Relaxed surfaces of NiSiO3 (C2/c)

Miller indices refer to the conventional cell with roughly a = 10.0 Å, b = 8.7 Å, c = 5.3 Å, beta = 112.5°. A slab's termination, or an adsorbate's site, needn't be the most stable one. Unless it was free, the lattice is the bulk crystal's, which may come from another functional.

A (110) slab with NH3 added as an adsorbate (H3NNi16O48Si16), relaxed in r2SCAN+U with the first 20 atoms held:
84
Lattice="5.2956 0 0 -1.4557 12.7414 0 0 0 26.3683" pbc="T T F"
O 3.254 4.926 5.713
O -0.122 11.295 5.715
Ni 2.078 0.227 6.316
O 3.023 2.112 6.296
Ni 3.998 6.598 6.316
O -0.352 8.483 6.3
Si 3.172 3.693 6.7
Si -0.203 10.064 6.703
O 0.351 5.999 7.147
O 2.272 12.371 7.147
Ni 4.497 1.412 7.436
Ni 1.122 7.781 7.436
O 4.676 3.547 7.491
O 1.301 9.918 7.494
O 0.987 0.603 7.893
O 2.021 3.98 7.88
O 2.907 6.971 7.894
O 3.942 10.352 7.883
Si 0.515 4.646 7.998
Si 2.436 11.019 8
Si 0.987 0.832 9.477
Si 2.906 7.203 9.477
O 4.789 1.555 9.573
O 0.391 4.875 9.585
O 1.413 7.926 9.569
O 2.312 11.25 9.586
O 2.167 1.892 9.892
O 4.086 8.264 9.888
Ni 2.079 4.171 10.297
Ni 4.002 10.545 10.293
O 2.968 5.975 10.539
O -0.402 12.345 10.538
Si 3.62 1.874 10.68
Si 0.244 8.247 10.675
O 3.716 3.38 11.193
O 0.343 9.751 11.19
Ni 4.703 5.141 11.318
Ni 1.332 11.515 11.323
O 3.657 0.672 11.764
O 0.274 7.04 11.754
O 1.17 4.406 12.109
O 3.098 10.783 12.106
Ni 2.027 6.308 12.549
Ni -1.333 12.676 12.553
O 1.113 1.693 12.685
O 3.021 8.073 12.672
Si 1.202 3.201 13.19
Si 3.128 9.579 13.186
O 3.76 5.477 13.322
O 0.403 11.847 13.325
Ni 2.755 0.902 13.582
Ni -0.645 7.28 13.557
O 2.65 3.187 13.986
O -0.719 9.563 13.984
O 4.44 0.188 14.294
O 0.027 3.527 14.29
O 1.026 6.569 14.283
O 1.957 9.896 14.287
Si 3.832 4.251 14.385
Si 0.465 10.625 14.395
Si 4.361 0.423 15.887
Si 0.903 6.804 15.868
O 2.861 1.105 16.03
O 3.834 4.492 15.966
O -0.598 7.479 16.012
O 0.49 10.867 15.973
O 0.202 1.538 16.356
Ni 0.323 3.671 16.42
O 2.046 7.893 16.361
Ni 2.28 10.072 16.398
O 1.071 5.458 16.728
O 3.115 11.82 16.742
Si 1.691 1.417 17.179
Si 3.528 7.745 17.176
Ni 2.732 4.851 17.537
O 1.812 3.006 17.56
O 3.638 9.308 17.636
Ni -0.52 11.176 17.655
O 1.6 0.242 18.224
O 3.454 6.52 18.175
H 1.628 9.928 18.872
N 0.788 10.454 19.104
H 1.086 11.339 19.509
H 0.295 9.911 19.804

A (110) slab with NH3 added as an adsorbate (H3NNi16O48Si16), relaxed in r2SCAN+U with the first 20 atoms held:
84
Lattice="5.2956 0 0 -1.4557 12.7414 0 0 0 26.3683" pbc="T T F"
O 3.254 4.926 5.713
O -0.122 11.295 5.715
Ni 2.078 0.227 6.316
O 3.023 2.112 6.296
Ni 3.998 6.598 6.316
O -0.352 8.483 6.3
Si 3.172 3.693 6.7
Si -0.203 10.064 6.703
O 0.351 5.999 7.147
O 2.272 12.371 7.147
Ni 4.497 1.412 7.436
Ni 1.122 7.781 7.436
O 4.676 3.547 7.491
O 1.301 9.918 7.494
O 0.987 0.603 7.893
O 2.021 3.98 7.88
O 2.907 6.971 7.894
O 3.942 10.352 7.883
Si 0.515 4.646 7.998
Si 2.436 11.019 8
Si 0.984 0.832 9.478
Si 2.91 7.203 9.475
O 4.786 1.556 9.578
O 0.392 4.872 9.585
O 1.422 7.934 9.566
O 2.308 11.252 9.586
O 2.164 1.893 9.903
O 4.096 8.258 9.875
Ni 2.08 4.169 10.298
Ni 3.993 10.55 10.307
O 2.968 5.974 10.537
O -0.407 12.348 10.539
Si 3.619 1.874 10.69
Si 0.248 8.253 10.663
O 3.715 3.382 11.203
O 0.337 9.752 11.189
Ni 4.704 5.143 11.311
Ni 1.325 11.515 11.329
O 0.286 7.039 11.737
O 3.658 0.679 11.78
O 1.169 4.409 12.114
O 3.085 10.788 12.115
Ni 2.028 6.323 12.544
O 3.028 8.078 12.628
Ni -1.338 12.667 12.566
O 1.116 1.691 12.721
Si 1.203 3.207 13.2
Si 3.078 9.577 13.195
O 3.762 5.507 13.318
O 0.392 11.833 13.295
Ni -0.64 7.326 13.501
Ni 2.754 0.869 13.597
O 2.639 3.222 14.011
O -0.773 9.56 14.006
O 1.866 9.82 14.238
O 4.431 0.14 14.327
O 0.016 3.548 14.288
O 1.014 6.653 14.297
Si 3.826 4.282 14.38
Si 0.444 10.612 14.379
Si 4.369 0.418 15.914
Si 0.947 6.842 15.887
O 0.431 10.968 15.932
O 2.882 1.132 16.044
O 3.843 4.557 15.959
O -0.513 7.566 16.156
O 0.224 1.545 16.334
Ni 0.316 3.698 16.388
O 2.129 7.881 16.413
O 1.097 5.471 16.706
Ni 2.048 10.223 16.86
O 3.12 11.865 16.851
Si 1.703 1.459 17.172
Si 3.553 7.607 17.225
O 1.795 3.047 17.533
Ni 2.722 4.793 17.548
Ni -0.435 11.348 17.694
O 3.708 9.142 17.924
O 3.472 6.416 18.245
O 1.633 0.357 18.285
N 1.06 10.369 18.57
H 3.309 9.186 18.803
H 0.805 9.51 19.043
H 1.464 11.001 19.254

A (110) slab with NH3 added as an adsorbate (H3NNi16O48Si16, net moment 2 μB), relaxed in r2SCAN+U with the first 20 atoms held:
84
Lattice="5.2956 0 0 -1.4557 12.7414 0 0 0 26.3683" pbc="T T F"
O 3.254 4.926 5.713
O -0.122 11.295 5.715
Ni 2.078 0.227 6.316
O 3.023 2.112 6.296
Ni 3.998 6.598 6.316
O -0.352 8.483 6.3
Si 3.172 3.693 6.7
Si -0.203 10.064 6.703
O 0.351 5.999 7.147
O 2.272 12.371 7.147
Ni 4.497 1.412 7.436
Ni 1.122 7.781 7.436
O 4.676 3.547 7.491
O 1.301 9.918 7.494
O 0.987 0.603 7.893
O 2.021 3.98 7.88
O 2.907 6.971 7.894
O 3.942 10.352 7.883
Si 0.515 4.646 7.998
Si 2.436 11.019 8
Si 0.982 0.832 9.479
Si 2.919 7.206 9.473
O 4.782 1.552 9.575
O 0.401 4.875 9.585
O 1.44 7.954 9.574
O 2.301 11.253 9.585
O 2.161 1.895 9.903
O 4.115 8.247 9.869
Ni 2.091 4.172 10.294
Ni 3.978 10.552 10.318
O 2.984 5.976 10.537
O -0.416 12.351 10.546
Si 3.618 1.873 10.687
Si 0.257 8.258 10.671
O 3.725 3.382 11.195
O 0.315 9.76 11.197
Ni -0.568 5.14 11.312
Ni 1.311 11.517 11.33
O 0.338 7.038 11.738
O 3.648 0.678 11.778
O 1.193 4.415 12.115
O 3.051 10.786 12.112
Ni 2.1 6.337 12.524
Ni -1.353 12.667 12.569
O 1.107 1.702 12.718
O 3.176 8.074 12.652
Si 1.225 3.215 13.2
Si 2.99 9.575 13.2
O 3.81 5.49 13.309
O 0.358 11.862 13.35
Ni -0.552 7.27 13.527
Ni 2.741 0.88 13.593
O 1.552 9.596 13.939
O 2.673 3.21 13.998
O -1.064 9.813 14.247
O 4.412 0.14 14.322
O 0.059 3.558 14.312
O 1.12 6.605 14.287
Si 3.856 4.272 14.379
Si 0.36 10.6 14.388
Si 4.334 0.401 15.906
Si 0.949 6.905 15.854
O -0.569 7.548 15.949
O 2.848 1.109 16.043
O 3.858 4.546 15.959
O 0.676 10.864 15.959
O 0.18 1.522 16.361
Ni 0.342 3.754 16.409
O 2.053 8.059 16.374
Ni 2.292 10.127 16.6
O 1.102 5.567 16.737
O 3.097 11.806 16.811
Si 3.571 7.829 17.116
Si 1.671 1.45 17.171
O 1.8 3.052 17.523
Ni 2.753 4.918 17.513
O 3.712 9.39 17.59
Ni -0.433 11.209 17.63
O 3.481 6.606 18.114
O 1.598 0.288 18.233
H 1.613 9.96 18.935
N 0.795 10.519 19.167
H 1.119 11.41 19.536
H 0.286 10.023 19.89

A (110) slab with NH3 added as an adsorbate (H3NNi16O48Si16, net moment 2 μB), relaxed in r2SCAN+U with the first 20 atoms held:
84
Lattice="5.2956 0 0 -1.4557 12.7414 0 0 0 26.3683" pbc="T T F"
O 3.254 4.926 5.713
O -0.122 11.295 5.715
Ni 2.078 0.227 6.316
O 3.023 2.112 6.296
Ni 3.998 6.598 6.316
O -0.352 8.483 6.3
Si 3.172 3.693 6.7
Si -0.203 10.064 6.703
O 0.351 5.999 7.147
O 2.272 12.371 7.147
Ni 4.497 1.412 7.436
Ni 1.122 7.781 7.436
O 4.676 3.547 7.491
O 1.301 9.918 7.494
O 0.987 0.603 7.893
O 2.021 3.98 7.88
O 2.907 6.971 7.894
O 3.942 10.352 7.883
Si 0.515 4.646 7.998
Si 2.436 11.019 8
Si 0.986 0.836 9.477
Si 2.906 7.196 9.477
O 4.789 1.561 9.575
O 0.39 4.871 9.587
O 1.413 7.917 9.568
O 2.312 11.254 9.584
O 2.166 1.896 9.898
O 4.089 8.255 9.883
Ni 2.075 4.17 10.307
Ni 4.005 10.549 10.284
O 2.968 5.969 10.542
O -0.405 12.35 10.535
Si 3.621 1.878 10.685
Si 0.244 8.243 10.67
O 3.714 3.382 11.204
O 0.344 9.749 11.174
Ni 4.701 5.142 11.322
Ni 1.327 11.513 11.318
O 3.656 0.677 11.77
O 0.276 7.038 11.755
O 1.166 4.408 12.126
O 3.102 10.785 12.092
Ni 2.022 6.313 12.564
O 3.023 8.068 12.643
Ni -1.346 12.672 12.561
O 1.097 1.698 12.712
Si 1.196 3.208 13.214
Si 3.138 9.573 13.163
O 3.753 5.487 13.343
O 0.398 11.833 13.275
Ni -0.645 7.297 13.547
Ni 2.734 0.883 13.571
O -0.701 9.541 13.944
O 2.642 3.196 14.015
O 4.398 0.172 14.321
O 0.022 3.545 14.313
O 1.017 6.607 14.31
O 1.967 9.883 14.258
Si 3.823 4.264 14.408
Si 0.474 10.622 14.369
Si 4.321 0.426 15.911
Si 0.904 6.845 15.898
O 0.489 10.913 15.922
O 3.829 4.508 15.993
O 2.821 1.08 16.098
O -0.58 7.539 16.078
O 0.157 1.557 16.347
Ni 0.322 3.688 16.438
O 2.054 7.934 16.386
Ni 2.238 10.113 16.376
O 1.074 5.483 16.744
O 3.093 11.841 16.798
Si 1.615 1.39 17.198
Si 3.529 7.812 17.213
O 1.773 2.978 17.603
Ni 2.728 4.891 17.556
O 3.605 9.392 17.668
Ni -0.795 11.216 17.888
O 1.412 0.204 18.238
O 3.433 6.577 18.207
H 1.136 9.865 18.821
N 0.475 10.562 19.157
H 0.989 11.399 19.422
H 0.018 10.171 19.974

A (110) slab with NH3 added as an adsorbate (H3NNi16O48Si16), relaxed in r2SCAN+U with the first 20 atoms held:
84
Lattice="5.2956 0 0 -1.4557 12.7414 0 0 0 26.3683" pbc="T T F"
O 3.254 4.926 5.713
O -0.122 11.295 5.715
Ni 2.078 0.227 6.316
O 3.023 2.112 6.296
Ni 3.998 6.598 6.316
O -0.352 8.483 6.3
Si 3.172 3.693 6.7
Si -0.203 10.064 6.703
O 0.351 5.999 7.147
O 2.272 12.371 7.147
Ni 4.497 1.412 7.436
Ni 1.122 7.781 7.436
O 4.676 3.547 7.491
O 1.301 9.918 7.494
O 0.987 0.603 7.893
O 2.021 3.98 7.88
O 2.907 6.971 7.894
O 3.942 10.352 7.883
Si 0.515 4.646 7.998
Si 2.436 11.019 8
Si 0.984 0.833 9.477
Si 2.909 7.201 9.477
O 4.786 1.556 9.574
O 0.392 4.874 9.586
O 1.417 7.925 9.57
O 2.311 11.253 9.585
O 2.164 1.894 9.898
O 4.093 8.257 9.881
Ni 2.079 4.172 10.3
Ni 3.998 10.546 10.297
O 2.971 5.971 10.538
O -0.408 12.348 10.539
Si 3.619 1.877 10.682
Si 0.246 8.246 10.673
O 3.716 3.383 11.196
O 0.34 9.751 11.183
Ni 4.706 5.146 11.319
Ni 1.326 11.513 11.319
O 3.653 0.677 11.769
O 0.282 7.04 11.754
O 1.17 4.41 12.118
O 3.089 10.784 12.104
Ni 2.038 6.317 12.55
O 3.035 8.063 12.636
Ni -1.348 12.67 12.558
O 1.095 1.698 12.704
Si 1.204 3.209 13.201
Si 3.096 9.566 13.177
O 3.777 5.489 13.334
O 0.389 11.838 13.295
Ni 2.733 0.891 13.572
Ni -0.629 7.304 13.553
O 2.66 3.194 13.984
O -0.745 9.547 13.965
O 1.902 9.841 14.239
O 4.412 0.179 14.318
O 0.039 3.543 14.314
O 1.061 6.622 14.301
Si 0.459 10.596 14.348
Si 3.836 4.26 14.391
Si 4.268 0.44 15.897
Si 0.917 6.845 15.885
O 0.419 10.904 15.916
O 2.77 1.124 16
O 3.825 4.493 15.977
O -0.596 7.496 16.006
O 0.116 1.542 16.396
Ni 0.311 3.697 16.436
O 2.031 7.948 16.443
O 1.077 5.483 16.732
Ni 2.024 10.111 16.811
O 2.94 11.871 16.823
Si 1.62 1.407 17.174
Si 3.556 7.783 17.182
Ni 2.73 4.878 17.541
Ni -0.658 11.232 17.471
O 1.769 2.985 17.59
O 3.746 9.33 17.678
O 1.552 0.168 18.169
O 3.472 6.544 18.173
N 1.32 10.246 18.792
H 0.536 9.689 19.122
H 1.215 11.216 19.096
H 2.162 9.861 19.216
